VPt7Ge2 (I4/mmm)

The starting structure is a guess, made by putting other elements into another crystal's structure, and relaxing or resizing it with learned potentials.

The geometry is from PBEsol (VASP, 500 eV cutoff) under symmetry constraints. Values from the machine-learned potential MACE-MPA-0 and r2SCAN (VASP) follow a separate relaxation.

Computing times, on virtual CPUs of a shared Intel Xeon server
Method | k-points | One run
PBEsol (VASP) | 8×8×8 | not given
r2SCAN (VASP) | 8×8×8 | not given
MS-B86bl (VASP) | 8×8×8 | not given
MACE-MPA-0 | n/a | under 1 s on 1 CPU
PBEsol+DMFT (w2dynamics) | 10×10×10 | 15 min on 8 CPUs
One run is the wall time to compute the 10-atom cell from scratch, at fixed geometry with those k-points, plus any analysis of its bands, orbitals and charges, which differs between methods. DMFT's k-points and times are for primitive cells, which can have fewer atoms, and one run covers its bands and all the iterations of its loop.

The spins were started parallel, and another order may lie lower.

The crystal is tetragonal (I4/mmm). Its primitive cell in JSON:
{"lattice_angstrom": [[0.0, -3.8957, 0.0], [-3.8957, 0.0, 0.0], [1.9479, -1.9479, -10.3351]], "species": ["V", "Ge", "Ge", "Pt", "Pt", "Pt", "Pt", "Pt", "Pt", "Pt"], "fractional": [[0.0, 0.0, 0.0], [0.328, 0.672, 0.344], [0.672, 0.328, 0.656], [0.5, 0.5, 0.0], [0.75, 0.75, 0.5], [0.25, 0.25, 0.5], [0.5923, 0.9077, 0.8153], [0.4077, 0.0923, 0.1847], [0.0923, 0.4077, 0.8153], [0.9077, 0.5923, 0.1847]]}

Formation energy (eV/atom): PBEsol gives −0.426, MACE-MPA-0 gives −0.437
Spin moment per atom (μB): PBEsol gives 0.09, r2SCAN gives 0.17
Volume per atom (Å³): PBEsol gives 15.69, MACE-MPA-0 gives 16.15
Bulk modulus (GPa): MACE-MPA-0 gives 194

It has no band gap in PBEsol, and the states at the Fermi level are mainly Pt d and V d. Dynamical mean-field theory (PBEsol+DMFT in w2dynamics; U = 4.9 eV and J = 0.64 eV on V d) describes the paramagnet at 600 K. Such results depend on U and J. The paramagnet is a metal whose quasiparticles are damped, so its mass enhancement is rough. It has a mass enhancement of 1.4 and unscreened d moments of up to 1.0 μB.

At 0 K, MACE-MPA-0 finds no imaginary vibration in a supercell of 40 atoms.